Relaxed structures: amorphous SiO2/HfO2 with an oxide layer of 75% Na and 25% Al

Each slab has the added oxide between SiO2 below and HfO2 above. Learned potentials melted, quenched and relaxed it. DFT then relaxed only its middle, for up to 12 steps.

A slab (Al2Hf24Na6O102Si24), relaxed in r2SCAN:
158
Lattice="10.5 0 0 0 10.5 0 0 0 29" pbc="T T F"
O 2.996 5.014 5.419
O 5.366 3.873 5.82
O 5.246 6.572 5.759
Si 4.455 5.193 6.122
O 0.257 4.085 6.383
O 7.318 8.254 6.354
Si 1.819 4.564 6.486
O 7.016 1.911 6.558
O 10.146 8.079 6.708
Si 5.887 7.631 6.844
O 3.101 0.407 6.94
O 2.465 3.141 7.007
Si 5.922 2.995 7.08
O 1.563 6.036 7.15
O 4.772 8.794 7.097
Si 8.675 8.676 7.192
O 8.685 10.321 7.241
O 2.119 8.527 7.526
Si 8.118 1.306 7.592
Si 0.922 7.451 7.589
Si 3.167 1.871 7.688
O 9.255 2.443 7.703
Si 3.418 9.474 7.673
O 4.739 2.2 7.836
Si 10.026 3.853 7.837
O 4.248 5.209 7.78
O 6.521 4.073 8.171
O 9.201 5.213 8.237
O 6.17 6.789 8.218
O 8.483 7.932 8.617
Si 5.619 5.339 8.69
O 7.323 1.287 9.007
O 0.644 3.569 8.991
O 2.486 1.594 9.143
Si 9.276 6.598 9.136
O 0.328 7.123 9.082
O 3.622 9.763 9.276
Si 3.578 0.706 10.076
O 5.132 1.069 10.305
O 5.453 5.261 10.281
Si 6.732 0.955 10.457
Si 0.348 3.249 10.579
O 8.605 6.444 10.566
Na 2.155 7.699 10.652
O 7.203 10.019 11.046
O 10.033 1.919 11.098
O 9.862 4.381 11.111
O 1.73 3.338 11.359
O 3.132 5.935 11.364
O 7.356 2.074 11.471
O 2.983 1.006 11.554
Si 4.476 5.166 11.626
Si 9.234 5.665 11.822
O 4.243 3.498 11.851
Si 2.946 2.584 12.101
Si 8.799 1.894 12.209
O 1.14 8.883 12.224
O 0.029 6.444 12.432
O 8.95 8.428 12.386
Si 7.87 9.632 12.518
Si 10.461 8.055 12.826
O 8.862 0.425 12.881
O 8.094 5.332 12.881
O 5.12 5.662 13.052
Na 1.259 0.35 13.217
Na 2.022 5.449 13.22
O 8.929 2.94 13.428
O 2.529 2.373 13.62
O 6.805 9.341 13.632
Si 8.141 4.227 14.102
Na 4.811 8.002 14.115
O 0.019 8.013 14.482
O 6.643 3.859 14.554
Al 5.243 4.906 14.637
Na 6.204 0.548 15.047
O 2.635 7.053 14.957
O 3.544 4.353 15.054
O 9.058 4.862 15.231
O 2.039 0.542 15.41
Si 1.177 7.52 15.488
Hf 2.974 2.424 15.59
Na 7.523 8.038 15.596
O 5.439 9.148 15.957
O 5.191 5.959 16.076
O 4.723 1.933 16.33
O 0.827 6.104 16.259
Hf 3.012 5.664 16.577
O 1.358 8.687 16.588
Al 9.688 5.474 16.713
Si 1.885 10.195 16.746
O 1.686 3.192 16.882
O 8.827 6.838 17.368
O 8.987 1.206 17.558
O 3.28 10.249 17.625
O 3.826 7.293 17.741
O 6.668 4.119 17.817
O 9.608 4.087 17.812
O 4.083 4.243 17.811
Hf 5.154 9.226 17.778
O 0.992 0.438 17.867
Hf 0.097 2.312 18.038
Hf 5.548 2.44 18.148
Hf 5.596 5.868 18.219
O 6.271 0.389 18.25
O 6.458 7.789 18.356
O 1.96 5.656 18.652
Hf 8.116 0.666 19.223
Hf 8.338 7.352 19.242
Hf 8.177 4.105 19.343
Hf 2.818 3.932 19.393
Hf 2.716 7.423 19.446
Hf 2.423 0.188 19.498
O 1.649 2.292 19.478
O 7.015 2.39 19.589
O 1.494 8.987 19.628
O 8.894 9.288 19.641
O 4.232 2.335 19.677
O 7.011 5.752 19.657
O 9.527 2.265 19.818
O 4.065 9.236 19.802
O 4.237 5.781 19.869
O 9.504 5.769 19.881
O 3.033 0.514 21.473
O 8.284 0.515 21.462
O 3.035 3.993 21.471
O 8.285 3.992 21.463
O 3.047 7.503 21.468
O 8.298 7.503 21.458
O 0.315 0.505 21.668
O 5.562 0.505 21.667
O 0.315 3.998 21.669
O 5.564 3.998 21.667
O 0.325 7.502 21.659
O 5.574 7.502 21.655
Hf 9.711 5.75 21.945
Hf 4.459 5.751 21.949
Hf 9.711 9.252 21.943
Hf 4.446 2.252 21.959
Hf 9.698 2.251 21.952
Hf 4.458 9.252 21.951
Hf 7.048 7.501 23.043
Hf 1.788 0.503 23.059
Hf 7.041 0.504 23.051
Hf 1.79 3.998 23.058
Hf 7.041 3.998 23.051
Hf 1.796 7.5 23.052
O 3.084 2.254 23.44
O 8.335 2.253 23.431
O 3.092 5.75 23.422
O 8.343 5.75 23.414
O 3.092 9.254 23.423
O 8.343 9.255 23.412
O 0.641 2.251 23.481
O 5.893 2.253 23.48
O 0.651 5.754 23.476
O 5.903 5.756 23.472
O 0.651 9.248 23.475
O 5.904 9.249 23.473

A slab (Al2Hf24Na6O102Si24), relaxed in r2SCAN:
158
Lattice="10.5 0 0 0 10.5 0 0 0 28" pbc="T T F"
O 10.183 8.895 5.041
O 0.717 1.18 5.264
O 9.416 6.224 5.312
O 10.373 3.712 5.389
O 7.665 4.291 5.661
Si 0.645 10.102 5.736
O 4.187 0.811 5.758
O 5.076 3.48 5.804
Si 9.2 7.764 5.807
O 2.51 2.918 5.94
O 7.568 8.087 5.86
O 2.205 9.547 5.891
Si 9.216 4.729 5.965
Si 0.905 2.618 6.066
O 4.89 8.663 6.214
Si 3.995 2.358 6.332
Si 6.223 4.49 6.409
O 5.842 6.102 6.371
Si 3.746 9.859 6.432
Si 6.169 7.696 6.669
O 10.27 10.38 7.069
O 9.73 7.758 7.341
O 9.373 4.705 7.596
O 0.59 2.769 7.686
O 6.368 3.982 7.937
O 4.166 2.169 7.953
Si 9.988 9.17 8.083
O 3.679 10.112 8.052
O 6.127 0.39 8.234
O 6.428 7.874 8.293
Si 10.389 3.931 8.608
Si 4.596 0.791 8.715
O 0.977 9.071 8.703
O 8.571 9.499 8.76
O 0.934 4.963 9.227
Si 7.278 10.348 9.242
Si 6.403 4.611 9.441
O 7.204 5.987 9.63
O 7.959 1.16 9.895
O 9.652 3.2 9.873
Si 6.809 7.668 9.95
O 4.89 4.637 10.046
O 4.417 0.989 10.268
Si 1.212 8.74 10.275
O 6.566 9.349 10.263
O 7.172 3.607 10.492
O 1.311 7.158 10.539
Si 8.367 2.527 10.584
Si 1.229 5.574 10.677
O 2.597 9.314 10.869
O 5.624 7.24 11.027
O 8.271 7.744 10.965
O 10.396 9.356 11.024
O 2.575 4.926 11.252
Si 4.102 4.467 11.44
Na 8.308 5.614 11.747
Si 4.562 1.377 11.809
O 0.112 5.243 11.802
Si 9.093 8.821 11.851
O 4.1 2.925 11.95
O 8.52 2.185 12.197
O 6.093 1.194 12.259
Si 3.07 9.309 12.426
O 8.247 10.066 12.47
O 4.648 5.458 12.628
Si 5.283 7.018 12.564
O 3.707 0.284 12.655
Si 7.58 0.985 12.846
O 4.016 8.055 12.894
O 9.727 8.071 13.166
O 1.731 9.134 13.298
Al 0.489 5.247 13.475
O 6.354 7.073 13.734
Si 0.575 8.317 14.066
O 1.109 6.78 14.317
O 1.716 4.317 14.397
O 7.354 1.119 14.461
O 9.673 4.986 14.534
Na 3.296 6.096 14.504
O 0.791 1.425 14.637
O 4.129 2.234 14.595
Hf 2.294 2.533 15.115
Na 9.234 2.607 15.173
Na 7.674 5.874 15.365
O 0.242 9.185 15.366
Hf 5.532 1.17 15.467
O 4.357 9.993 15.5
Na 5.608 8.078 15.57
Al 0.635 0.278 15.957
Hf 0.486 5.424 16.159
Na 8.587 9.261 16.189
O 9.674 0.868 16.744
O 9.863 6.891 16.693
O 2.162 0.768 16.843
O 5.526 2.766 16.838
O 9.784 4.109 16.941
O 5.622 5.596 16.923
O 2.515 5.852 16.881
O 2.419 3.299 16.963
O 5.851 0.272 17.257
Hf 3.723 9.808 17.423
Hf 4.159 4.286 17.492
O 7.406 7.723 17.588
O 2.082 8.679 17.804
O 4.53 8.044 18.035
O 9.525 9.184 18.372
O 7.904 2.624 18.507
Hf 5.986 6.747 18.493
Hf 9.244 7.317 18.516
Hf 9.375 0.637 18.65
Hf 5.972 1.703 18.635
Hf 2.451 6.967 18.564
Hf 2.178 1.971 18.705
Hf 9.291 3.936 18.793
O 4.122 2.985 18.967
O 0.536 3.051 19.047
O 0.546 6.071 19.016
O 3.987 0.473 19.071
O 7.881 5.626 19.134
O 4.105 5.672 19.111
O 0.806 0.488 19.231
O 7.474 0.312 19.266
O 2.388 1.737 20.797
O 5.887 1.735 20.798
O 9.394 1.739 20.799
O 2.386 6.987 20.796
O 5.891 6.983 20.794
O 9.398 6.989 20.797
O 2.384 4.459 20.994
O 5.887 4.457 20.991
O 9.388 4.46 20.991
O 2.389 9.71 20.997
O 5.888 9.707 20.991
O 9.39 9.71 20.996
Hf 0.639 0.325 21.284
Hf 4.137 0.323 21.282
Hf 7.637 0.322 21.283
Hf 0.637 5.576 21.28
Hf 4.135 5.572 21.276
Hf 7.636 5.572 21.278
Hf 2.384 2.987 22.383
Hf 5.884 2.985 22.383
Hf 9.387 2.989 22.383
Hf 2.388 8.236 22.383
Hf 5.888 8.233 22.381
Hf 9.391 8.238 22.385
O 4.139 6.938 22.749
O 7.638 6.94 22.75
O 0.638 1.695 22.756
O 4.136 1.69 22.756
O 7.633 1.69 22.754
O 0.634 4.137 22.809
O 4.136 4.131 22.804
O 7.636 4.133 22.805
O 0.638 6.943 22.756
O 0.64 9.385 22.813
O 4.14 9.38 22.808
O 7.636 9.382 22.808

A slab (Al2Hf24Na6O102Si24), relaxed in r2SCAN:
158
Lattice="10.5 0 0 0 10.5 0 0 0 28" pbc="T T F"
O 1.71 0.561 5.051
O 2.025 3.406 5.178
O 2.77 6.049 5.441
O 9.518 6.581 5.431
O 8.828 3.955 5.49
O 10.242 9.147 5.525
O 4.935 7.755 5.554
O 2.35 8.626 5.559
Si 1.447 2 5.772
O 10.325 1.927 5.895
Si 1.227 9.735 5.894
O 7.623 1.511 6
Si 3.375 7.465 6.009
O 7.717 8.217 6.105
Si 2.111 4.739 6.155
Si 9.323 7.994 6.213
Si 8.882 2.516 6.267
Si 9.522 5.212 6.273
Si 6.15 8.318 6.525
O 5.924 9.937 6.618
O 0.576 4.932 6.653
Si 6.875 0.625 7.166
O 2.175 1.933 7.229
O 3.033 4.495 7.45
O 1.116 10.161 7.484
O 8.635 5.38 7.641
O 3.365 7.484 7.635
O 9.944 7.774 7.719
O 8.842 2.826 7.864
O 5.944 7.46 7.905
O 8.086 10.448 8.011
O 5.98 1.523 8.158
Si 1.67 0.915 8.382
Si 8.258 4.146 8.616
Si 4.543 7.228 8.724
O 6.67 3.954 8.839
Si 3.331 4.442 9.012
Si 5.753 2.692 9.247
O 4.217 3.13 9.284
Si 10.153 7.982 9.315
O 2.851 0.422 9.409
O 0.708 1.834 9.363
O 4.183 5.768 9.372
Si 8.279 10.172 9.618
O 9.729 9.49 9.724
O 1.972 4.189 9.887
O 1.186 7.864 9.883
O 8.926 4.194 10.027
O 4.83 8.197 9.967
O 9.313 6.901 10.149
O 7.118 9.215 10.141
Si 1.246 2.869 10.517
O 8.262 0.967 10.589
O 6.052 2.273 10.779
Si 6.141 8.202 10.95
Si 2.841 0.53 11.055
O 6.921 6.763 11.118
Si 1.748 8.302 11.334
O 2.295 2.034 11.44
O 1.749 9.903 11.529
O 0.134 3.35 11.597
Si 9.112 3.929 11.572
Si 8.525 6.824 11.589
O 3.208 7.589 11.628
Si 7.249 1.641 11.675
O 4.154 0.386 11.912
O 8.123 2.883 12.295
O 8.977 5.36 12.287
O 5.782 8.698 12.425
O 8.777 7.961 12.616
O 1.149 7.581 12.719
O 6.666 0.832 12.922
Si 2.675 6.916 13
Al 5.263 10.219 13.085
Na 4.123 3.6 13.21
O 2.679 5.336 13.206
Na 0.671 4.474 13.444
Na 7.128 7.942 14.096
Na 10.172 8.542 14.248
O 3.377 7.315 14.421
O 4.571 9.928 14.669
Na 2.151 1.008 14.761
Na 8.348 1.456 14.841
O 0.564 2.599 14.818
Al 2.803 5.663 15.168
O 8.279 9.315 15.329
O 4.041 4.439 15.392
O 1.147 5.322 15.487
O 1.829 9.262 15.591
O 8.622 3.432 15.994
Hf 3.772 8.708 16.007
Hf 0.123 3.781 16.234
O 3.241 6.557 16.794
O 6.652 0.863 16.888
O 2.443 0.945 17.008
O 6.319 5.876 17.063
Hf 7.71 9.704 17.058
O 9.486 5.5 17.228
O 5.724 8.566 17.206
O 9.711 0.16 17.252
Hf 4.484 4.776 17.279
Hf 1.167 9.898 17.352
Hf 7.754 4.403 17.472
O 5.876 3.41 17.671
O 0.506 2.821 17.991
O 3.005 8.913 17.976
O 0.62 8.092 18.137
O 3.116 3.75 18.198
O 8.128 8.136 18.353
Hf 6.27 1.686 18.617
Hf 6.308 7.181 18.581
Hf 9.623 1.568 18.733
Hf 2.588 1.944 18.662
Hf 9.689 6.793 18.679
Hf 2.496 7.091 18.661
O 8.11 2.922 18.77
O 4.407 1.026 19.132
O 4.435 6.168 19.07
O 7.859 0.408 19.199
O 0.968 0.552 19.218
O 0.972 5.847 19.228
O 7.826 5.753 19.21
O 2.661 1.797 20.833
O 6.162 1.804 20.838
O 9.655 1.801 20.827
O 2.67 7.045 20.828
O 9.661 7.047 20.823
O 6.177 7.052 20.832
O 2.667 4.518 21.029
O 6.166 4.524 21.035
O 9.665 4.518 21.025
O 2.669 9.77 21.02
O 6.167 9.774 21.028
O 9.663 9.773 21.017
Hf 0.914 0.385 21.306
Hf 4.417 0.388 21.319
Hf 7.914 0.392 21.312
Hf 0.916 5.631 21.31
Hf 4.417 5.636 21.318
Hf 7.919 5.64 21.314
Hf 2.662 3.047 22.421
Hf 9.662 3.048 22.417
Hf 6.164 3.054 22.425
Hf 2.668 8.299 22.411
Hf 6.172 8.302 22.417
Hf 9.667 8.3 22.407
O 0.907 1.751 22.782
O 4.41 1.754 22.795
O 7.915 1.759 22.791
O 0.914 4.195 22.844
O 4.411 4.197 22.849
O 7.916 4.202 22.846
O 0.916 7.004 22.777
O 4.422 7.005 22.787
O 7.926 7.008 22.789
O 0.917 9.445 22.832
O 4.417 9.445 22.841
O 7.92 9.452 22.839

A slab (Al2Hf24Na6O102Si24), relaxed in r2SCAN:
158
Lattice="10.5 0 0 0 10.5 0 0 0 28" pbc="T T F"
O 8.546 9.016 5.046
O 9.991 1.163 5.243
O 8.214 6.169 5.276
O 1.482 3.083 5.672
O 9.409 3.753 5.689
Si 7.879 7.685 5.81
Si 9.007 10.452 5.798
O 6.736 4.058 5.872
O 7.59 0.715 6.015
Si 10.462 2.546 6.032
O 2.165 5.665 5.955
O 6.249 7.796 5.965
Si 8.198 4.75 6.119
O 4.088 3.887 6.292
O 3.49 7.952 6.259
Si 2.477 4.132 6.44
O 5.176 10.099 6.481
Si 4.969 8.501 6.703
Si 5.566 3.624 6.92
Si 2.273 7.023 6.853
O 0.841 7.789 6.902
Si 6.334 0.602 7.033
O 9.816 9.944 7.123
O 5.664 2.043 7.233
O 8.616 7.689 7.247
O 10.492 2.224 7.615
Si 10.016 8.405 7.624
O 8.33 4.993 7.736
O 2.137 4.033 8.025
O 5.89 4.426 8.319
O 4.992 8.235 8.292
O 6.987 0.029 8.398
O 2.608 6.528 8.378
Si 7.31 4.896 9
Si 10.444 1.65 9.113
Si 1.926 5.196 9.1
O 10.474 8.459 9.149
O 0.293 5.339 9.205
O 1.029 0.468 9.304
O 8.972 1.218 9.539
O 4.448 0.131 9.565
O 2.575 8.871 9.64
Si 4.238 9.001 9.625
O 8.302 3.788 9.728
Si 7.637 0.385 9.814
Si 1.082 9.438 9.841
Si 9.855 4.26 10.028
O 0.233 2.916 10.093
O 7.389 6.047 10.175
O 8.181 9.481 10.382
O 2.602 4.763 10.524
O 6.522 1.187 10.692
Si 4.872 1.132 10.81
O 4.266 2.658 10.776
O 4.684 8.438 11.084
O 0.438 9.399 11.335
O 9.664 5.05 11.434
Si 3.007 3.436 11.547
Si 8.395 6.113 11.523
Si 9.288 9.147 11.53
O 9.046 7.562 11.719
Na 3.493 6.627 11.972
O 1.896 2.479 12.089
O 4.367 0.466 12.183
O 9.013 10.258 12.646
Al 4.896 9.365 12.677
O 3.626 4.318 12.831
O 7.659 5.57 12.85
Na 1.834 0.317 13.031
Na 0.026 3.353 13.059
O 6.569 9.382 13.125
Na 5.965 3.14 13.597
Si 7.712 10.434 13.659
O 7.263 1.427 13.873
O 3.939 8.78 14.022
O 2.74 6.38 14.172
Si 3.006 4.789 14.317
Si 8.337 5.686 14.391
O 9.056 7.102 14.463
O 1.621 4.082 14.74
O 1.032 9.138 14.664
O 9.316 4.471 14.813
Na 6.771 8.002 14.906
O 8.339 9.756 14.998
O 6.931 5.677 15.201
O 4.234 4.452 15.33
Hf 2.545 8.047 15.304
Hf 9.811 8.56 15.697
Na 7.933 1.418 16.051
Hf 0.254 3.972 16.24
O 10.209 2.129 16.256
O 0.86 7.25 16.347
Hf 5.668 5.039 16.558
O 6.741 3.403 16.89
O 8.31 7.592 17.043
O 3.257 6.921 17.107
O 10.132 9.926 17.213
O 2.658 10.279 17.197
O 1.843 3.068 17.344
O 7.244 10.083 17.486
Hf 0.902 1.041 17.558
O 5.928 6.815 17.575
O 10.256 5.273 17.813
Al 6.735 8.454 17.871
Hf 1.298 6.754 18.229
O 4.814 4.535 18.448
O 4.768 1.828 18.573
Hf 8.764 6.52 18.702
O 5.065 8.819 18.657
Hf 3.834 10.449 18.745
Hf 6.519 3.064 18.802
Hf 3.182 3.263 18.783
Hf 4.231 6.937 18.845
Hf 8.776 10.277 18.784
O 10.181 1.187 19.007
O 10.311 7.723 18.974
O 2.371 5.144 19.225
O 2.348 1.367 19.284
O 7.532 1.446 19.299
O 7.506 4.857 19.265
O 2.557 8.169 19.266
O 7.694 8.316 19.365
O 3.615 3.141 20.929
O 8.866 3.142 20.936
O 3.617 6.639 20.928
O 8.868 6.638 20.935
O 3.617 10.137 20.928
O 8.869 10.139 20.936
O 1.087 3.143 21.124
O 6.34 3.145 21.128
O 1.09 6.643 21.126
O 6.342 6.645 21.129
O 1.089 10.144 21.127
O 6.341 10.146 21.127
Hf 2.203 1.395 21.412
Hf 7.455 1.395 21.419
Hf 2.204 4.893 21.413
Hf 7.456 4.894 21.421
Hf 2.205 8.393 21.413
Hf 7.457 8.394 21.42
Hf 4.868 3.143 22.513
Hf 10.121 3.143 22.518
Hf 4.868 6.643 22.514
Hf 10.121 6.643 22.518
Hf 4.868 10.143 22.513
Hf 10.121 10.143 22.519
O 0.766 1.394 22.94
O 3.573 1.392 22.883
O 6.014 1.394 22.941
O 8.825 1.395 22.892
O 0.768 4.892 22.939
O 3.575 4.895 22.884
O 6.015 4.893 22.941
O 8.826 4.895 22.895
O 0.767 8.394 22.939
O 3.575 8.391 22.886
O 6.015 8.396 22.94
O 8.827 8.391 22.893

A slab (Al2Hf24Na6O102Si24), relaxed in r2SCAN:
158
Lattice="10.5 0 0 0 10.5 0 0 0 28" pbc="T T F"
O 4.05 3.231 5.08
O 6.595 4.036 5.153
O 1.349 4.02 5.333
O 7.47 6.649 5.343
O 6.12 1.372 5.49
O 5.039 7.69 5.498
O 3.249 5.728 5.563
Si 5.555 2.891 5.665
O 6.96 9.418 5.7
Si 2.902 4.169 5.813
O 9.084 4.483 5.752
Si 7.578 5.099 5.917
Si 6.583 7.89 5.98
O 8.576 0.774 6.171
Si 0.034 3.964 6.317
Si 3.808 7.034 6.327
Si 7.029 0.372 6.426
O 2.605 8.134 6.437
O 0.008 2.388 6.705
O 0.534 10.145 6.669
Si 9.966 0.881 6.982
O 5.448 2.96 7.271
Si 1.488 8.949 7.323
O 2.979 3.756 7.404
O 0.316 5.029 7.509
O 6.995 5.216 7.452
O 6.71 7.757 7.604
O 4.504 6.445 7.701
O 0.514 7.755 7.879
O 6.599 0.377 8.05
Si 4.164 3.02 8.228
Si 6.077 6.374 8.171
O 2.411 9.719 8.408
O 9.461 0.794 8.511
Si 0.559 6.25 8.52
O 3.743 1.508 8.637
O 1.314 1.615 9.047
O 2.065 6.099 9.164
Si 2.528 0.637 9.258
Na 4.306 8.461 9.436
Si 10.269 1.897 9.524
O 9.823 3.364 9.58
O 4.414 3.872 9.554
Si 6.505 0.505 9.735
O 9.96 6.393 9.705
O 6.05 6.54 9.749
O 6.01 1.981 10.141
Na 9.432 8.878 10.181
O 7.915 0.153 10.438
Si 2.4 6.366 10.74
O 5.571 9.966 10.679
O 2.726 0.1 10.78
Si 5.199 3.203 10.823
O 2.344 8.009 10.832
O 10.254 1.039 10.939
Si 5.561 5.945 11.187
O 3.917 6.029 11.207
O 6.132 4.434 11.312
Si 10.133 6.099 11.322
O 1.202 5.643 11.546
Si 8.781 0.905 11.625
O 8.117 2.372 11.771
O 8.984 5.068 11.783
Si 2.539 9.321 11.802
O 4.136 2.948 11.985
O 9.923 7.54 12.011
O 6.224 6.794 12.339
Si 5.4 9.942 12.424
Si 8.805 3.623 12.543
O 3.994 9.07 12.521
O 1.319 9.485 12.798
O 9.029 10.441 12.845
O 5.112 0.916 12.959
Na 0.791 1.219 13.005
O 10.115 3.153 13.303
O 6.519 9.376 13.429
Si 4.263 2.216 13.463
Al 0.23 8.189 13.458
O 7.773 4.02 13.761
Hf 7.247 5.908 13.876
O 2.777 1.798 13.951
Na 3.908 7.165 14.015
O 1.438 7.113 14.127
O 8.989 6.38 14.529
O 5.04 3.035 14.6
O 7.967 1.552 14.668
O 2.877 4.637 14.705
Hf 8.027 10.186 14.666
O 9.683 8.83 14.787
O 5.71 5.967 15.019
Hf 9.278 2.939 15.285
O 0.152 1.492 15.484
Hf 1.93 2.431 15.681
Hf 1.489 5.851 15.668
Hf 4.512 4.567 15.831
O 0.537 4.03 15.875
Al 9.342 7.4 15.91
Na 0.72 9.85 16.026
O 3.205 6.359 16.694
O 0.319 7.075 16.721
O 8.154 10.215 16.712
O 2.433 0.677 16.762
O 8.117 3.455 16.805
O 7.897 7.308 16.822
O 3.173 3.335 16.964
O 5.409 4.546 17.733
O 0.198 10.367 18.249
O 5.365 7.579 18.351
Hf 7.125 3.433 18.455
Hf 8.792 10.498 18.55
Hf 2.067 0.13 18.581
Hf 3.551 6.995 18.603
Hf 7.219 7.082 18.582
O 5.52 2.198 18.739
Hf 3.954 3.388 18.806
O 2.739 8.783 19.087
Na 5.541 10.462 19.124
O 8.071 1.725 19.182
O 7.658 5.239 19.235
O 2.647 1.862 19.299
O 2.998 5.217 19.274
O 7.838 8.875 19.254
O 4.069 0.028 20.913
O 9.318 0.029 20.906
O 4.067 3.524 20.914
O 9.316 3.526 20.908
O 4.064 7.022 20.907
O 9.314 7.024 20.902
O 1.539 0.027 21.107
O 6.786 0.023 21.103
O 1.536 3.525 21.108
O 6.785 3.523 21.106
O 1.533 7.025 21.096
O 6.784 7.024 21.096
Hf 2.653 1.777 21.398
Hf 7.902 1.774 21.391
Hf 2.65 5.277 21.391
Hf 7.9 5.274 21.385
Hf 2.65 8.774 21.389
Hf 7.9 8.774 21.383
Hf 0.064 0.024 22.494
Hf 5.315 0.021 22.498
Hf 0.061 3.525 22.496
Hf 5.314 3.523 22.499
Hf 0.061 7.024 22.488
Hf 5.313 7.022 22.491
O 1.207 1.775 22.921
O 4.016 1.777 22.877
O 6.459 1.771 22.917
O 9.265 1.777 22.868
O 1.206 5.277 22.915
O 4.014 5.277 22.869
O 6.458 5.275 22.913
O 9.263 5.28 22.864
O 1.208 8.772 22.913
O 4.016 8.773 22.863
O 6.46 8.77 22.913
O 9.265 8.775 22.859

A slab (Al2Hf24Na6O102Si24), relaxed in r2SCAN:
158
Lattice="10.5 0 0 0 10.5 0 0 0 28" pbc="T T F"
O 5.556 5.339 5.184
O 2.915 6.08 5.21
O 3.831 10.454 5.223
O 4.749 7.971 5.304
O 6.627 9.704 5.327
O 1.243 9.675 5.458
O 7.293 3.114 5.736
Si 4.431 6.442 5.689
O 9.223 9.119 5.726
O 1.045 4.351 5.844
O 0.517 7.113 5.843
Si 5.069 9.499 5.763
Si 2.395 0.167 6.021
O 1.891 1.73 6.076
O 9.864 2.401 6.147
Si 1.555 5.878 6.1
Si 6.113 4.17 6.182
Si 0.204 8.68 6.234
Si 7.862 9.688 6.404
Si 0.844 2.901 6.581
Si 8.362 2.306 6.713
O 4.822 3.277 6.654
O 8.015 0.734 6.892
O 4.457 6.346 7.303
O 5.171 9.845 7.362
O 6.718 4.893 7.521
O 2.683 10.059 7.508
O 7.599 8.615 7.619
O 1.917 5.953 7.681
O 0.293 8.938 7.841
Si 4.509 2.993 8.234
O 8.348 3.036 8.184
O 0.941 3.118 8.194
Si 4.021 10.445 8.344
O 3.85 1.557 8.433
Si 3.371 5.82 8.366
Si 7.117 3.914 8.765
O 3.652 4.265 8.783
O 5.882 2.932 9.1
Si 7.724 8.451 9.222
Si 0.067 9.107 9.421
O 8.132 6.928 9.499
O 8.963 9.412 9.732
Si 0.932 3.256 9.788
O 3.438 6.535 9.81
O 4.029 9.789 9.79
O 0.435 7.623 9.95
O 6.367 8.766 10.043
O 0.925 10.331 10.014
O 7.627 4.556 10.149
O 0.94 4.849 10.106
O 10.307 2.256 10.406
O 2.107 2.395 10.564
Si 8.078 5.977 10.82
Si 0.54 6.265 10.806
Si 5.016 9.121 10.873
Si 1.028 1.115 11.071
Na 8.522 1.203 11.135
O 9.594 5.952 11.461
Si 3.359 6.575 11.451
O 4.197 7.976 11.709
O 7.073 6.483 11.916
O 1.743 6.639 11.853
O 5.392 10.221 11.983
O 2.247 0.605 12.246
O 10.413 0.711 12.32
Na 3.586 2.715 12.425
O 3.897 5.403 12.391
O 7.325 1.208 12.993
Si 6.471 10.344 13.213
Si 1.098 0.264 13.373
O 7.249 8.94 13.397
Al 7.132 7.144 13.524
O 1.004 9.276 14.018
Na 4.095 8.812 14.087
O 5.187 3.542 14.153
Na 0.812 7.037 14.174
Hf 4.281 5.38 14.449
O 8.474 6.399 14.407
O 5.659 6.792 14.361
O 5.688 0.246 14.583
Hf 6.558 2.282 14.636
O 1.166 1.139 14.729
Na 0.212 3.2 14.969
O 8.125 3.368 14.998
O 3.015 6.964 14.965
O 2.615 4.184 15.213
Na 7.369 9.615 15.688
Si 8.39 6.263 16.011
Hf 0.695 9.99 15.999
O 9.415 9.937 16.545
O 9.645 5.305 16.602
O 8.348 7.751 16.554
O 6.646 2.093 16.714
O 7.173 5.393 16.709
O 4.461 5.47 16.738
O 1.29 8.278 16.73
O 9.709 2.2 16.81
Hf 2.984 7.32 16.892
O 3.96 9.266 16.948
O 3.925 2.017 17.043
Hf 8.195 3.495 17.026
Hf 2.982 3.962 17.108
Al 3.368 0.394 17.47
O 1.627 0.535 17.561
O 1.95 5.796 17.702
O 6.968 9.925 17.965
O 1.385 3.438 18.163
Hf 8.702 8.896 18.184
Hf 0.177 1.817 18.42
Hf 5.501 2.22 18.413
Hf 0.141 5.399 18.433
Hf 5.814 5.601 18.352
Hf 5.418 8.894 18.514
O 6.796 3.766 18.611
O 6.751 7.372 18.615
O 4.198 7.185 18.772
O 4.405 0.319 18.924
O 9.464 3.732 18.89
O 4.3 3.823 18.859
O 9.628 7.128 18.907
O 9.498 0.201 18.993
O 0.246 1.975 20.561
O 5.496 1.975 20.559
O 0.247 5.475 20.563
O 5.497 5.476 20.561
O 0.25 8.97 20.566
O 5.498 8.973 20.562
O 2.97 1.983 20.755
O 8.219 1.974 20.753
O 2.968 5.485 20.757
O 8.22 5.478 20.757
O 2.97 8.98 20.756
O 8.221 8.974 20.756
Hf 4.085 0.231 21.043
Hf 9.335 0.225 21.044
Hf 4.085 3.733 21.043
Hf 9.335 3.726 21.044
Hf 4.087 7.232 21.045
Hf 9.339 7.226 21.048
Hf 1.499 1.981 22.145
Hf 6.747 1.974 22.143
Hf 1.499 5.481 22.149
Hf 6.75 5.475 22.146
Hf 1.502 8.979 22.15
Hf 6.751 8.974 22.146
O 0.204 0.231 22.518
O 5.452 0.229 22.517
O 0.203 3.731 22.519
O 5.453 3.729 22.517
O 0.208 7.226 22.524
O 5.458 7.226 22.519
O 2.645 0.232 22.567
O 7.895 0.225 22.568
O 2.646 3.732 22.569
O 7.895 3.723 22.567
O 2.651 7.233 22.576
O 7.899 7.226 22.574
